Relaxed structures from a DFT study of these cases:
- an O vacancy with added 2 H near the interface of amorphous Al2O3 on amorphous In3GaZn2O8
- an O vacancy near the interface of amorphous Al2O3 on amorphous In3GaZn2O8

They can include metastable forms and reference structures, such as a clean host or a free molecule. Learned potentials proposed many of the starting structures, and made any amorphous part.

A periodic cell (Al52Ga10H2In30O157Zn20, charge +2), relaxed in HSE06:
271
Lattice="11 0 0 0 11 0 0 0 26.1985" pbc="T T T"
O 7.513 9.463 0.227
O 0.338 10.165 0.165
In 8.292 3.502 0.314
In 2.572 3.709 0.632
O 5.574 7.139 0.626
Zn 3.596 0.408 0.742
Zn 6.855 0.212 0.79
Ga 5.713 5.238 1.04
O 9.238 5.18 0.979
In 3.506 7.52 1.05
In 9.379 9.241 1.035
O 1.361 7.858 1.131
O 5.998 3.199 1.187
In 10.959 6.304 1.232
O 3.825 5.241 1.38
Zn 10.996 2.404 1.542
O 3.304 9.726 1.685
O 9.138 2.3 1.766
O 3.443 2.045 1.918
Zn 1.359 9.809 1.915
O 9.383 7.566 2.337
O 5.917 0.178 2.477
O 1.331 3.476 2.484
O 0.866 0.76 2.556
O 8.85 10.565 2.57
O 6.53 5.649 2.749
Zn 8.457 5.703 2.658
In 5.394 2.154 2.869
O 3.884 7.327 3.131
Zn 3.868 5.301 3.34
Ga 2.265 1.749 3.373
Ga 10.348 0.096 3.467
O 0.524 6.457 3.456
In 4.193 9.599 3.546
Zn 8.798 2.663 3.6
O 0.226 9.423 3.61
O 9.446 4.46 3.941
Ga 10.173 7.746 4.002
O 4.785 3.783 4.147
O 3.526 0.5 4.246
O 7.091 1.993 4.168
In 0.628 4.419 4.244
Zn 2.229 7.151 4.23
O 6.042 9.027 4.182
In 7.28 10.706 4.155
In 6.282 7.018 4.342
H 5.633 4.149 4.481
O 9.989 1.389 4.693
O 2.547 5.29 4.864
O 8.409 7.059 4.882
O 1.815 2.582 4.989
O 2.846 8.764 5.177
Zn 1.069 9.421 5.406
O 8.849 9.959 5.486
O 6.888 4.619 5.756
O 10.786 7.935 5.785
In 8.883 5.176 5.855
Zn 4.352 0.453 6.01
O 5.027 6.779 5.976
O 6.384 0.32 6.064
In 6.692 2.489 6.195
In 3.181 3.875 6.224
O 10.976 4.721 6.236
In 9.597 0.536 6.571
Zn 1.316 1.54 6.557
O 4.581 2.337 6.558
H 10.594 3.214 6.784
In 8.839 8.267 6.784
O 0.674 10.68 6.864
In 3.885 8.168 6.99
Zn 0.338 6.463 7.05
Zn 5.802 5.461 7.16
O 10.518 2.362 7.301
O 4.27 10.181 7.518
O 9.338 6.338 7.588
O 1.705 7.723 7.749
O 7.081 8.569 7.744
O 2.13 2.734 7.806
O 4.183 4.605 8.01
In 6.469 10.562 8.033
Ga 0.853 9.375 8.245
O 8.534 0.359 8.352
In 4.077 2.427 8.677
In 7.988 2.467 8.704
O 10.125 9 8.763
O 6.613 5.65 8.877
O 6.024 1.54 8.959
O 4.289 7.812 9.046
In 0.409 2.997 9.22
Zn 8.582 5.486 9.204
O 9.407 3.758 9.649
In 6.533 7.752 9.613
Zn 2.242 7.447 9.741
O 1.864 9.56 9.753
In 4.025 9.915 9.812
O 3.43 0.903 9.922
O 0.026 1.061 9.903
In 4.707 5.277 10.006
O 6.122 9.82 10.03
Ga 10.103 7.945 10.343
In 9.331 10.99 10.288
O 1.842 3.81 10.396
O 8.496 7.074 10.407
O 0.505 6.83 10.548
Zn 1.677 0.387 10.592
O 4.606 3.268 10.634
O 8.045 1.597 10.822
Zn 5.955 1.664 10.919
O 3.152 6.34 11.054
O 5.912 6.463 11.271
O 9.882 9.424 11.523
Ga 3.009 2.872 11.589
In 1.385 5.352 11.866
In 9.074 2.944 12.014
O 3.693 9.505 11.986
O 2.06 1.401 12.203
Zn 7.756 6.437 12.182
O 10.8 3.938 12.375
In 4.461 7.461 12.355
O 7.856 4.538 12.597
O 5.367 1.212 12.662
O 6.156 8.559 12.841
Zn 5.478 10.324 12.835
O 2.914 4.172 12.857
O 10.024 1.332 13.231
Ga 9.897 8.926 13.329
O 8.647 7.58 13.521
Ga 0.844 1.446 13.555
In 2.446 9.419 13.66
O 0.605 8.379 13.751
O 0.815 5.681 13.953
O 3.346 7.502 14.033
Al 10.912 4.215 14.104
Ga 5.926 1.975 14.226
O 5.67 3.817 14.289
Al 7.48 4.213 14.295
O 7.748 2.392 14.355
Zn 3.858 4.453 14.419
O 1.386 10.985 14.533
In 7.109 8.549 14.646
O 0.904 2.887 14.696
O 6.373 10.54 14.698
O 9.417 9.931 14.83
O 9.396 4.505 14.95
Al 0.726 7.074 14.949
In 9.141 1.062 15.204
O 7.243 5.69 15.366
O 3.039 9.375 15.729
O 4.042 5.767 15.936
Al 8.951 5.948 15.92
O 10.177 7.249 15.851
Al 3.612 7.623 15.877
O 5.26 1.581 15.956
O 5.604 7.687 15.982
O 1.891 6.845 16.215
Al 6.153 0.081 16.338
O 2.999 3.523 16.267
Al 9.758 8.956 16.317
Al 1.811 10.537 16.261
Al 5.757 5.866 16.428
Al 1.19 2.649 16.459
O 8.062 8.507 16.638
O 10.356 2.089 16.654
Al 2.367 5.179 16.72
O 7.836 0.426 16.81
O 2.001 1.157 16.889
O 0.277 9.726 16.934
Al 4.539 2.884 16.961
O 0.636 4.298 17.057
O 5.729 4.193 17.258
Al 9.771 3.577 17.447
O 5.488 9.855 17.414
O 8.887 5.153 17.498
Al 6.527 8.284 17.512
O 8.037 2.897 17.867
O 3.818 7.765 17.867
O 6.633 6.418 17.986
Al 7.273 4.477 18.126
O 2.57 10.279 18.216
Al 4.063 9.419 18.342
Al 7.912 1.243 18.368
O 4.177 2.037 18.445
O 2.526 5.308 18.468
Al 2.516 1.15 18.714
Al 0.818 9.634 18.675
O 1.412 2.585 18.865
Al 2.683 6.973 18.953
Al 1.092 4.38 19.11
O 6.457 0.624 19.184
O 10.179 3.512 19.242
O 1.31 8.016 19.176
O 6.811 8.562 19.263
O 10.142 9.105 19.288
O 9.321 0.907 19.388
O 0.021 5.76 19.497
O 0.767 0.219 19.583
Al 10.878 1.871 19.581
Al 7.214 6.837 19.704
Al 5.04 1.559 19.945
O 7.504 4.767 19.891
Al 10.658 7.457 19.937
Al 9.426 5.065 20.04
O 8.917 6.834 20.083
O 4.516 9.394 20.136
Al 6.366 10.021 20.295
Al 9.471 10.372 20.27
O 3.342 0.891 20.4
O 3.429 6.804 20.538
O 5.869 2.876 20.933
O 1.821 4.348 20.926
O 5.922 6.423 20.872
O 7.961 10.227 21.081
O 0.421 1.926 21.319
Al 6.103 4.678 21.301
Al 4.814 7.803 21.261
O 5.548 0.396 21.409
Al 0.935 0.211 21.469
Al 3.771 10.495 21.49
Al 2.946 5.526 21.638
O 0.16 7.434 21.649
O 2.058 9.853 21.573
O 10.396 10.423 21.75
O 9.783 4.689 21.755
O 6.15 8.808 21.958
Al 1.377 3.119 22.108
Al 6.416 1.747 22.246
O 4.357 4.602 22.216
Al 1.701 8.176 22.39
Al 0.172 5.777 22.582
O 3.631 8.31 22.56
Al 7.557 9.529 22.641
O 8.108 2.182 22.69
O 7.153 4.807 22.815
O 1.941 6.352 22.818
Al 8.71 3.903 22.915
O 2.776 2.413 22.983
O 3.948 10.915 23.319
O 0.719 4.09 23.368
Al 10.44 9.998 23.43
O 0.988 0.442 23.462
Al 4.127 3.416 23.513
O 8.98 8.87 23.473
O 7.03 10.995 23.63
O 5.567 2.388 23.684
Al 2.631 0.89 23.886
O 0.735 8.831 23.864
O 10.168 5.982 24.022
O 5.024 6.445 24.104
Al 8.328 1.233 24.213
Al 6.55 5.722 24.229
Al 4.128 7.894 24.176
Al 5.377 10.763 24.348
O 9.771 0.294 24.548
Al 9.294 7.389 24.454
O 9.269 3.539 24.568
O 7.589 7.058 24.839
O 5.365 9.066 24.814
Al 10.965 4.078 24.94
Al 0.468 0.717 25.299
O 3.997 3.396 25.298
O 2.812 8.081 25.321
O 2.298 0.785 25.573
O 7.437 1.768 25.648
Al 5.675 2.604 25.6
O 6.543 4.561 25.57
Al 1.038 8.526 25.61
O 5.177 0.755 25.814
O 0.307 2.428 25.806
Al 6.536 8.16 25.791
O 10.251 7.863 25.87
O 0.973 4.939 26.161

A periodic cell (Al52Ga10H2In30O157Zn20, charge +3, net moment 1 μB), relaxed in HSE06:
271
Lattice="11 0 0 0 11 0 0 0 26.1985" pbc="T T T"
O 7.547 9.375 0.235
O 0.378 10.132 0.154
In 8.324 3.489 0.318
In 2.565 3.621 0.527
Zn 6.873 0.135 0.688
Zn 3.608 0.323 0.674
O 5.609 7.078 0.669
Ga 5.718 5.154 0.983
In 9.42 9.202 1.028
O 5.983 3.103 1.117
O 9.238 5.146 1.129
In 3.522 7.448 1.067
O 1.377 7.824 1.141
In 10.983 6.243 1.198
O 3.823 5.152 1.354
Zn 0.047 2.384 1.509
O 9.196 2.254 1.721
O 3.352 9.661 1.673
O 3.41 1.987 1.838
Zn 1.419 9.811 1.881
O 9.475 7.548 2.428
O 5.934 10.985 2.404
O 0.891 0.763 2.519
O 1.388 3.472 2.495
O 8.953 10.473 2.601
In 5.359 1.966 2.706
O 6.54 5.439 2.704
Zn 8.495 5.721 2.838
O 4.029 7.224 3.145
Zn 3.728 4.971 3.263
Ga 2.247 1.782 3.359
O 0.753 6.403 3.416
Ga 10.45 0.035 3.48
In 4.22 9.647 3.537
Zn 8.89 2.567 3.561
H 5.87 4.268 3.578
O 0.486 9.455 3.678
Ga 10.576 7.793 3.848
O 7.13 1.893 3.956
O 5.137 3.732 4.016
O 9.461 4.359 4.06
In 6.011 6.953 4.11
In 7.282 10.666 4.099
O 3.63 0.603 4.161
In 0.623 4.403 4.261
Zn 2.484 7.069 4.37
O 5.973 9.005 4.402
O 9.994 1.295 4.7
O 2.628 5.173 4.829
O 7.984 6.642 4.904
O 1.724 2.554 5.008
O 3.014 8.723 5.27
O 8.708 9.918 5.474
In 6.227 2.544 5.711
O 10.616 7.899 5.668
Zn 1.184 9.214 5.658
O 5.111 6.519 5.948
Zn 4.204 0.472 6.014
O 6.315 0.47 6.009
In 8.923 5.027 5.981
O 0.081 4.786 6.309
In 2.886 3.975 6.447
In 8.431 8.099 6.409
O 4.316 2.394 6.518
In 9.572 0.435 6.555
Zn 1.204 1.539 6.585
H 10.535 3.187 6.787
O 7.397 3.817 6.851
In 4.53 8.277 6.906
O 0.614 10.665 6.891
Zn 0.171 6.576 7.111
Zn 5.835 5.302 7.231
O 10.363 2.361 7.296
O 9.191 6.461 7.532
O 4.304 10.285 7.52
O 6.764 8.615 7.563
O 1.393 7.855 7.822
O 1.989 2.719 7.9
In 6.447 10.738 8.005
O 4.129 4.605 8.071
O 8.441 0.569 8.273
Ga 0.707 9.502 8.401
In 4.024 2.474 8.701
In 7.981 2.618 8.739
O 6.064 1.797 8.862
O 6.561 5.754 8.912
O 4.287 7.876 8.985
O 9.988 9.299 9.027
Zn 8.537 5.66 9.224
In 0.317 3.083 9.274
O 9.376 3.939 9.44
In 6.489 7.844 9.625
Zn 2.147 7.502 9.669
O 1.843 9.646 9.82
In 3.996 9.914 9.805
O 3.499 0.918 9.919
O 0.019 1.129 9.911
In 4.638 5.354 10.04
O 6.138 9.928 9.966
In 9.314 0.049 10.268
O 1.78 3.925 10.415
O 8.418 7.206 10.437
Ga 10.029 8.088 10.486
Zn 1.702 0.491 10.597
O 0.404 6.928 10.593
O 4.551 3.331 10.661
O 8.049 1.691 10.818
Zn 5.927 1.772 10.895
O 3.079 6.457 11.009
O 5.862 6.516 11.28
Ga 2.949 3.016 11.624
O 9.809 9.543 11.661
In 1.301 5.461 11.873
O 3.711 9.552 11.998
O 2.06 1.508 12.204
Zn 7.704 6.503 12.22
In 8.966 2.879 12.259
O 10.719 3.933 12.38
In 4.428 7.504 12.368
O 5.421 1.238 12.639
O 7.806 4.599 12.627
O 6.161 8.575 12.845
Zn 5.499 10.351 12.825
O 2.893 4.333 12.861
O 10.034 1.308 13.303
Ga 9.881 8.982 13.414
Ga 0.855 1.486 13.572
O 8.645 7.602 13.575
In 2.443 9.445 13.666
O 0.597 8.428 13.797
O 0.737 5.739 13.938
O 3.325 7.521 14.043
Al 10.882 4.249 14.103
Ga 5.928 1.986 14.222
O 7.77 2.425 14.295
O 5.654 3.824 14.322
Al 7.441 4.27 14.322
Zn 3.853 4.499 14.431
O 1.417 0.029 14.532
O 0.903 2.94 14.698
In 7.098 8.575 14.669
O 6.369 10.569 14.702
O 9.405 9.959 14.914
O 9.374 4.524 14.979
Al 0.708 7.108 14.973
In 9.145 1.073 15.255
O 7.228 5.722 15.399
O 3.043 9.396 15.735
Al 8.941 5.982 15.942
O 10.175 7.272 15.896
Al 3.605 7.646 15.887
O 5.269 1.605 15.953
O 4.04 5.793 15.952
O 5.596 7.712 15.997
O 1.886 6.856 16.219
Al 6.144 0.098 16.347
O 3 3.546 16.264
Al 1.818 10.561 16.263
Al 9.752 8.97 16.383
Al 1.196 2.673 16.459
Al 5.745 5.894 16.459
O 10.367 2.111 16.667
Al 2.368 5.198 16.728
O 8.053 8.517 16.669
O 7.824 0.453 16.819
O 2.013 1.182 16.883
O 0.293 9.746 16.941
Al 4.544 2.909 16.954
O 0.64 4.316 17.073
O 5.729 4.214 17.269
O 5.487 9.876 17.428
Al 9.777 3.603 17.452
O 8.889 5.178 17.519
Al 6.519 8.301 17.53
O 8.041 2.916 17.861
O 3.815 7.783 17.87
O 6.626 6.435 18.007
Al 7.276 4.494 18.131
O 2.576 10.303 18.221
Al 4.061 9.434 18.349
Al 7.913 1.266 18.377
O 4.188 2.054 18.435
O 2.533 5.318 18.473
Al 2.533 1.17 18.7
Al 0.831 9.64 18.674
O 1.415 2.587 18.867
Al 2.689 6.982 18.957
Al 1.098 4.385 19.107
O 6.465 0.635 19.187
O 10.184 3.518 19.247
O 1.319 8.027 19.189
O 6.812 8.573 19.278
O 10.139 9.101 19.261
O 9.321 0.914 19.389
O 0.031 5.765 19.508
O 0.755 0.211 19.59
Al 10.881 1.873 19.579
Al 7.225 6.851 19.715
Al 5.05 1.57 19.932
O 7.513 4.773 19.895
Al 10.666 7.462 19.941
Al 9.434 5.071 20.044
O 8.925 6.841 20.101
O 4.524 9.399 20.142
Al 6.377 10.033 20.298
Al 9.486 10.371 20.255
O 3.357 0.902 20.386
O 3.446 6.806 20.532
O 5.892 2.878 20.916
O 1.844 4.338 20.91
O 5.941 6.43 20.89
O 7.978 10.219 21.076
O 0.423 1.913 21.317
Al 6.127 4.678 21.285
Al 4.825 7.806 21.26
O 5.564 0.399 21.406
Al 0.938 0.195 21.461
Al 3.782 10.508 21.466
Al 2.968 5.516 21.62
O 2.08 9.845 21.57
O 0.174 7.43 21.654
O 10.406 10.392 21.743
O 9.793 4.686 21.76
O 6.155 8.81 21.972
Al 1.407 3.099 22.078
Al 6.449 1.747 22.212
O 4.381 4.596 22.198
Al 1.728 8.157 22.384
Al 0.198 5.761 22.564
O 3.645 8.265 22.576
Al 7.593 9.49 22.625
O 8.141 2.146 22.688
O 7.174 4.772 22.804
O 1.96 6.33 22.805
O 2.805 2.382 22.947
Al 8.732 3.87 22.909
O 0.751 4.066 23.338
O 3.967 10.878 23.296
O 1.003 0.42 23.444
Al 10.466 9.959 23.419
Al 4.157 3.387 23.468
O 9.011 8.826 23.466
O 7.067 10.933 23.637
O 5.602 2.364 23.654
Al 2.652 0.86 23.849
O 0.766 8.804 23.869
O 10.228 5.953 24.04
Al 8.346 1.172 24.197
Al 6.58 5.678 24.216
O 5.047 6.395 24.16
Al 4.14 7.838 24.184
Al 5.4 10.69 24.303
Al 9.324 7.351 24.447
O 9.8 0.255 24.547
O 9.291 3.542 24.575
O 7.621 7.006 24.832
O 5.377 9.01 24.828
Al 10.987 4.08 24.895
O 4.029 3.36 25.249
Al 0.495 0.689 25.273
O 2.833 8.021 25.34
O 2.324 0.748 25.537
Al 5.705 2.544 25.546
O 7.473 1.727 25.632
O 6.59 4.517 25.558
Al 1.067 8.488 25.61
O 5.202 0.695 25.769
O 0.38 2.417 25.775
Al 6.55 8.087 25.788
O 10.271 7.816 25.881
O 0.992 4.91 26.133

A periodic cell (Al52Ga10H2In30O157Zn20, charge +1, net moment 1 μB), relaxed in HSE06:
271
Lattice="11 0 0 0 11 0 0 0 26.1985" pbc="T T T"
O 0.341 10.155 0.148
O 7.522 9.479 0.21
In 8.264 3.514 0.332
In 2.572 3.712 0.639
O 5.559 7.153 0.604
Zn 3.604 0.407 0.745
Zn 6.888 0.235 0.79
O 9.222 5.193 0.954
Ga 5.706 5.251 1.035
In 9.382 9.233 1.033
In 3.498 7.532 1.052
O 1.354 7.851 1.114
O 5.996 3.205 1.179
In 10.958 6.291 1.23
O 3.819 5.252 1.37
Zn 10.99 2.388 1.551
O 3.302 9.725 1.68
O 9.13 2.306 1.758
O 3.438 2.051 1.904
Zn 1.356 9.803 1.916
O 9.382 7.563 2.327
O 5.928 0.194 2.454
O 0.864 0.756 2.55
O 1.324 3.478 2.472
O 8.851 10.574 2.549
O 6.527 5.658 2.728
Zn 8.455 5.709 2.653
In 5.387 2.156 2.871
O 3.873 7.33 3.132
Zn 3.86 5.309 3.338
Ga 2.264 1.748 3.37
O 0.521 6.451 3.441
Ga 10.344 0.087 3.467
Zn 8.798 2.663 3.6
O 0.223 9.416 3.603
In 4.177 9.596 3.559
O 9.438 4.465 3.928
Ga 10.175 7.739 3.997
O 4.784 3.791 4.136
In 7.272 10.713 4.145
O 3.55 0.523 4.23
O 7.089 2 4.168
In 0.622 4.417 4.242
Zn 2.222 7.155 4.247
O 6.043 9.03 4.155
In 6.273 7.02 4.338
H 5.629 4.156 4.476
O 9.988 1.393 4.684
O 2.539 5.294 4.863
O 8.407 7.056 4.875
O 1.812 2.586 4.983
O 2.843 8.775 5.185
Zn 1.06 9.427 5.412
O 8.848 9.956 5.462
O 6.876 4.624 5.749
O 10.787 7.929 5.784
In 8.876 5.171 5.852
Zn 4.346 0.458 6.014
O 5.027 6.791 5.984
O 6.378 0.322 6.061
In 6.686 2.496 6.196
In 3.174 3.886 6.232
O 10.963 4.712 6.235
Zn 1.323 1.535 6.549
In 9.606 0.525 6.559
O 4.578 2.346 6.559
H 10.587 3.211 6.783
In 8.826 8.263 6.762
O 0.667 10.68 6.878
In 3.874 8.171 7.006
Zn 0.338 6.454 7.054
Zn 5.8 5.468 7.162
O 10.515 2.359 7.303
O 4.269 10.192 7.537
O 9.336 6.344 7.59
O 2.13 2.731 7.807
O 1.696 7.717 7.774
O 7.089 8.575 7.758
O 4.187 4.604 8.024
In 6.466 10.566 8.034
O 8.529 0.36 8.333
Ga 0.853 9.374 8.261
In 4.082 2.428 8.679
In 7.99 2.47 8.685
O 10.123 9.033 8.819
O 6.616 5.661 8.882
O 6.019 1.533 8.966
O 4.293 7.817 9.071
In 0.418 2.999 9.207
Zn 8.585 5.49 9.201
In 6.538 7.757 9.625
O 9.407 3.758 9.677
Zn 2.247 7.444 9.755
O 1.867 9.566 9.774
In 4.025 9.931 9.816
O 3.419 0.925 9.95
O 0.009 1.086 9.945
In 4.716 5.276 10.011
O 6.125 9.826 10.047
In 9.331 10.957 10.254
O 1.849 3.795 10.405
O 8.503 7.066 10.425
Ga 10.111 7.941 10.371
Zn 1.66 0.386 10.601
O 4.624 3.268 10.644
O 0.515 6.83 10.584
O 8.052 1.583 10.814
Zn 5.978 1.672 10.924
O 3.161 6.334 11.071
O 5.925 6.451 11.29
Ga 3.022 2.844 11.581
O 9.88 9.421 11.551
In 9.11 2.952 11.95
In 1.401 5.337 11.876
O 3.702 9.508 12.001
O 2.066 1.383 12.222
Zn 7.765 6.416 12.19
O 10.815 3.944 12.39
In 4.47 7.465 12.353
O 7.885 4.517 12.614
O 5.378 1.213 12.667
O 6.168 8.561 12.841
Zn 5.488 10.325 12.822
O 2.916 4.141 12.861
O 10.023 1.356 13.251
Ga 9.899 8.912 13.341
O 8.653 7.557 13.547
Ga 0.845 1.444 13.562
In 2.446 9.417 13.662
O 0.608 8.371 13.772
O 0.832 5.667 13.982
O 3.355 7.501 14.037
Al 10.919 4.204 14.119
Ga 5.925 1.969 14.236
O 5.674 3.814 14.293
Al 7.491 4.193 14.306
O 7.737 2.383 14.415
Zn 3.864 4.448 14.41
O 1.377 10.976 14.542
In 7.114 8.55 14.646
O 0.912 2.879 14.712
O 6.373 10.535 14.705
O 9.415 9.922 14.84
O 9.411 4.492 14.986
Al 0.732 7.065 14.964
In 9.149 1.058 15.208
O 7.249 5.672 15.377
O 3.043 9.372 15.736
O 4.044 5.759 15.933
Al 8.953 5.949 15.93
O 10.185 7.243 15.87
Al 3.617 7.62 15.875
O 5.255 1.573 15.968
O 5.608 7.678 15.98
O 1.899 6.847 16.23
Al 6.158 0.076 16.343
O 3 3.517 16.28
Al 9.759 8.951 16.325
Al 1.811 10.532 16.262
Al 5.758 5.856 16.426
Al 1.199 2.643 16.473
O 8.065 8.493 16.644
O 10.365 2.079 16.67
Al 2.372 5.176 16.719
O 7.843 0.414 16.817
O 2.01 1.148 16.895
O 0.279 9.724 16.939
Al 4.537 2.877 16.969
O 0.64 4.299 17.059
O 5.725 4.188 17.265
Al 9.773 3.579 17.431
O 5.491 9.848 17.414
O 8.888 5.157 17.514
Al 6.526 8.275 17.511
O 8.038 2.897 17.859
O 3.826 7.758 17.869
O 6.629 6.412 17.986
Al 7.271 4.473 18.126
O 2.573 10.273 18.224
Al 4.065 9.413 18.341
Al 7.913 1.244 18.366
O 4.176 2.034 18.455
O 2.532 5.304 18.469
Al 2.517 1.144 18.72
Al 0.823 9.634 18.678
O 1.416 2.585 18.857
Al 2.685 6.97 18.952
Al 1.091 4.379 19.103
O 6.456 0.625 19.177
O 10.183 3.511 19.229
O 1.311 8.013 19.172
O 6.81 8.557 19.261
O 10.143 9.106 19.285
O 9.321 0.908 19.386
O 0.023 5.762 19.482
O 0.768 0.222 19.578
Al 10.878 1.872 19.571
Al 7.212 6.832 19.703
O 7.501 4.764 19.889
Al 10.657 7.455 19.929
Al 5.04 1.557 19.954
Al 9.427 5.063 20.016
O 8.916 6.831 20.07
O 4.516 9.39 20.133
Al 6.364 10.018 20.289
Al 9.471 10.373 20.266
O 3.337 0.888 20.406
O 3.425 6.804 20.541
O 5.87 2.871 20.939
O 1.814 4.35 20.925
O 5.92 6.421 20.871
O 7.959 10.231 21.071
O 0.419 1.929 21.309
Al 6.103 4.673 21.304
Al 4.816 7.801 21.266
O 5.548 0.391 21.399
Al 0.936 0.215 21.47
Al 3.768 10.486 21.489
Al 2.939 5.527 21.641
O 0.154 7.435 21.639
O 2.051 9.848 21.559
O 9.792 4.682 21.725
O 10.394 10.428 21.744
O 6.151 8.814 21.955
Al 1.367 3.123 22.107
O 4.353 4.601 22.209
Al 6.43 1.731 22.254
Al 1.693 8.178 22.384
Al 0.152 5.778 22.575
O 3.625 8.321 22.553
Al 7.548 9.556 22.641
O 8.116 2.212 22.666
O 7.157 4.824 22.814
O 1.925 6.351 22.817
Al 8.722 3.936 22.913
O 2.769 2.423 22.98
O 3.952 10.923 23.308
O 0.998 0.445 23.446
O 0.696 4.086 23.369
Al 10.429 10.001 23.425
Al 4.128 3.418 23.508
O 8.966 8.886 23.468
O 7.032 0.044 23.602
O 5.566 2.392 23.677
Al 2.637 0.895 23.88
O 0.726 8.833 23.851
O 10.08 5.971 23.965
O 5.015 6.461 24.067
Al 8.369 1.311 24.211
Al 6.539 5.74 24.223
Al 4.13 7.915 24.172
Al 5.386 10.789 24.342
Al 9.271 7.397 24.444
O 9.779 0.31 24.533
O 9.267 3.476 24.559
O 7.569 7.078 24.834
O 5.373 9.087 24.795
Al 10.968 4.009 24.952
Al 0.48 0.696 25.296
O 3.992 3.402 25.289
O 2.811 8.093 25.309
O 2.306 0.769 25.563
O 7.434 1.781 25.642
Al 5.667 2.608 25.598
O 6.531 4.576 25.559
Al 1.033 8.523 25.6
O 5.176 0.768 25.807
O 0.312 2.398 25.809
O 10.249 7.854 25.847
Al 6.532 8.183 25.791
O 0.956 4.921 26.142
